Relaxed crystal structures

Sr2Cu3O5 (Immm), relaxed in r2SCAN+U:
{"group": "Immm", "cell": {"a": 3.4, "b": 3.916, "c": 18.639}, "sites": [["Sr", "4i", 0, 0, 0.3943], ["Cu", "2a", 0, 0, 0], ["Cu", "4i", 0, 0, 0.2119], ["O", "2d", 0.5, 0, 0.5], ["O", "4i", 0, 0, 0.1043], ["O", "4j", 0.5, 0, 0.2823]]}

NaCu3MnTeO6 (C2), relaxed in r2SCAN+U:
{"group": "C2", "cell": {"a": 5.566, "b": 9.759, "c": 6.121, "beta": 109.32}, "sites": [["Te", "2a", 0, 0, 0], ["Mn", "2a", 0, 0.3319, 0], ["Na", "2a", 0, 0.6671, 0], ["Cu", "2b", 0, 0.4929, 0.5], ["Cu", "2b", 0, 0.1381, 0.5], ["Cu", "2b", 0, 0.8682, 0.5], ["O", "4c", 0.3591, 0.9904, 0.1816], ["O", "4c", 0.9366, 0.1491, 0.1837], ["O", "4c", 0.9077, 0.8591, 0.1819]]}

CuMnSbO4 (Imma), relaxed in r2SCAN+U:
{"group": "Imma", "cell": {"a": 6.162, "b": 6.232, "c": 9.103}, "sites": [["Sb", "4a", 0, 0, 0], ["Mn", "4d", 0.25, 0.25, 0.75], ["Cu", "4e", 0, 0.25, 0.3514], ["O", "8h", 0, 0.9844, 0.2142], ["O", "8i", 0.2188, 0.25, -0.001]]}

CuZn2MnInO5 (R3m), relaxed in r2SCAN+U:
{"group": "R3m", "cell": {"a": 3.287, "c": 41.109}, "sites": [["In", "3a", 0, 0, 0], ["Zn", "3a", 0, 0, 0.7406], ["Zn", "3a", 0, 0, 0.1366], ["Cu", "3a", 0, 0, 0.8618], ["Mn", "3a", 0, 0, 0.2567], ["O", "3a", 0, 0, 0.6928], ["O", "3a", 0, 0, 0.0885], ["O", "3a", 0, 0, 0.8166], ["O", "3a", 0, 0, 0.9066], ["O", "3a", 0, 0, 0.3065]]}

Cu2ZnMnIn2O6 (Pm), relaxed in r2SCAN+U:
{"group": "Pm", "cell": {"a": 5.749, "b": 3.303, "c": 8.621, "beta": 102.79}, "sites": [["In", "1a", 0, 0, 0], ["In", "1b", 0.5005, 0.5, 0.0009], ["Mn", "1a", 0.793, 0, 0.373], ["Zn", "1b", 0.287, 0.5, 0.3626], ["Cu", "1a", 0.2291, 0, 0.6542], ["Cu", "1b", 0.708, 0.5, 0.6556], ["O", "1a", 0.7096, 0, 0.1277], ["O", "1b", 0.2092, 0.5, 0.1285], ["O", "1a", 0.1574, 0, 0.4338], ["O", "1b", 0.6332, 0.5, 0.4363], ["O", "1a", 0.2914, 0, 0.8738], ["O", "1b", 0.7915, 0.5, 0.8744]]}

Cu2CdMnIn2O6 (Pm), relaxed in r2SCAN+U:
{"group": "Pm", "cell": {"a": 5.833, "b": 3.356, "c": 8.855, "beta": 102.64}, "sites": [["In", "1a", 0, 0, 0], ["In", "1b", 0.5011, 0.5, -0.0007], ["Mn", "1a", 0.7822, 0, 0.3637], ["Cd", "1b", 0.2928, 0.5, 0.3732], ["Cu", "1a", 0.2069, 0, 0.6693], ["Cu", "1b", 0.7374, 0.5, 0.6656], ["O", "1a", 0.7086, 0, 0.125], ["O", "1b", 0.2074, 0.5, 0.1204], ["O", "1a", 0.1284, 0, 0.4574], ["O", "1b", 0.6697, 0.5, 0.4516], ["O", "1a", 0.2949, 0, 0.8818], ["O", "1b", 0.794, 0.5, 0.8798]]}

Cu2Zn2MnSnO6 (Pm), relaxed in r2SCAN+U:
{"group": "Pm", "cell": {"a": 5.594, "b": 3.188, "c": 8.694, "beta": 103.37}, "sites": [["Sn", "1a", 0, 0, 0], ["Zn", "1b", 0.4991, 0.5, -0.0098], ["Mn", "1a", 0.7725, 0, 0.3482], ["Zn", "1b", 0.275, 0.5, 0.3679], ["Cu", "1a", 0.2013, 0, 0.6631], ["Cu", "1b", 0.7268, 0.5, 0.6519], ["O", "1a", 0.7129, 0, 0.1095], ["O", "1b", 0.1909, 0.5, 0.1318], ["O", "1a", 0.1417, 0, 0.4436], ["O", "1b", 0.6285, 0.5, 0.4347], ["O", "1a", 0.279, 0, 0.8828], ["O", "1b", 0.8058, 0.5, 0.8706]]}

Cu2ZnMnIn2O6 (Pc), relaxed in r2SCAN+U:
{"group": "Pc", "cell": {"a": 8.622, "b": 6.63, "c": 5.728, "beta": 102.8}, "sites": [["In", "2a", 0, 0.8751, 0], ["In", "2a", 0.001, 0.3748, 0.0012], ["Mn", "2a", 0.3734, 0.8738, 0.7916], ["Zn", "2a", 0.3622, 0.3798, 0.7878], ["Cu", "2a", 0.6555, 0.8658, 0.2242], ["Cu", "2a", 0.6544, 0.3827, 0.2135], ["O", "2a", 0.1277, 0.8752, 0.7099], ["O", "2a", 0.1285, 0.3752, 0.7097], ["O", "2a", 0.4363, 0.8641, 0.1549], ["O", "2a", 0.434, 0.3837, 0.1365], ["O", "2a", 0.8744, 0.8741, 0.2916], ["O", "2a", 0.8739, 0.3758, 0.2922]]}

Cu2ZnMnIn2O6 (Pm), relaxed in r2SCAN+U:
{"group": "Pm", "cell": {"a": 5.72, "b": 3.293, "c": 8.77, "beta": 102.9}, "sites": [["In", "1a", 0, 0, 0], ["Mn", "1b", 0.4906, 0.5, -0.0079], ["In", "1a", 0.7846, 0, 0.3591], ["Zn", "1b", 0.2742, 0.5, 0.3574], ["Cu", "1a", 0.2295, 0, 0.6676], ["Cu", "1b", 0.7073, 0.5, 0.6672], ["O", "1a", 0.6982, 0, 0.1238], ["O", "1b", 0.1997, 0.5, 0.1361], ["O", "1a", 0.1566, 0, 0.4468], ["O", "1b", 0.6286, 0.5, 0.4468], ["O", "1a", 0.2944, 0, 0.8809], ["O", "1b", 0.7929, 0.5, 0.8791]]}

Cu2ZnMnIn2O6 (Pm), relaxed in r2SCAN+U:
{"group": "Pm", "cell": {"a": 5.739, "b": 3.298, "c": 8.431, "beta": 90.04}, "sites": [["In", "1a", 0, 0, 0], ["In", "1b", 0.5003, 0.5, -0.0037], ["Mn", "1a", 0.6648, 0, 0.3701], ["Zn", "1b", 0.1675, 0.5, 0.3611], ["Cu", "1a", 0.3196, 0, 0.6525], ["Cu", "1b", 0.8466, 0.5, 0.6545], ["O", "1a", 0.6658, 0, 0.125], ["O", "1b", 0.1683, 0.5, 0.1276], ["O", "1a", 0.3208, 0, 0.433], ["O", "1b", 0.8454, 0.5, 0.4357], ["O", "1a", 0.331, 0, 0.8714], ["O", "1b", 0.8352, 0.5, 0.8729]]}
